Relaxed structures from a DFT study of Hf(NEtMe)4 adsorbed on amorphous Si3N4 with 4.3 NH2 and 4.3 NH per nm²

They can include metastable forms and reference structures, such as a clean host or a free molecule. Learned potentials proposed many of the starting structures, and made any amorphous part.

The free adsorbate (C12H32HfN4), relaxed in r2SCAN+rVV10:
49
C12H32HfN4
Hf 0.062 -0.046 -0.339
C 3.382 1.984 1.298
C 1.858 2.013 1.232
N 1.308 1.536 -0.023
C 1.55 2.43 -1.138
H 3.751 0.97 1.131
H 3.83 2.634 0.545
H 3.732 2.322 2.276
H 1.51 3.043 1.423
H 1.452 1.398 2.042
H 0.993 2.098 -2.022
H 1.218 3.456 -0.914
H 2.608 2.482 -1.429
C -1.883 -0.624 3.462
C -1.681 -1.222 2.072
N -0.418 -0.875 1.454
C 0.741 -1.426 2.132
H -1.79 0.463 3.429
H -1.147 -1.004 4.173
H -2.873 -0.875 3.847
H -1.777 -2.32 2.139
H -2.485 -0.883 1.411
H 0.924 -0.972 3.115
H 1.649 -1.256 1.537
H 0.654 -2.514 2.277
C -2.081 2.273 0.366
C -2.517 1.605 -0.928
N -1.633 0.529 -1.338
C -2.079 -0.05 -2.591
H -1.102 2.745 0.257
H -2.017 1.55 1.184
H -2.797 3.042 0.66
H -3.541 1.214 -0.808
H -2.58 2.365 -1.724
H -1.401 -0.84 -2.917
H -2.122 0.704 -3.392
H -3.089 -0.48 -2.502
C -0.592 -3.204 -1.008
C 0.599 -2.752 -1.838
N 1.004 -1.386 -1.566
C 2.177 -1.036 -2.344
H -0.895 -4.211 -1.299
H -1.454 -2.546 -1.152
H -0.351 -3.213 0.056
H 0.354 -2.856 -2.909
H 1.443 -3.439 -1.66
H 2.489 -0.009 -2.143
H 1.989 -1.127 -3.425
H 3.03 -1.691 -2.11
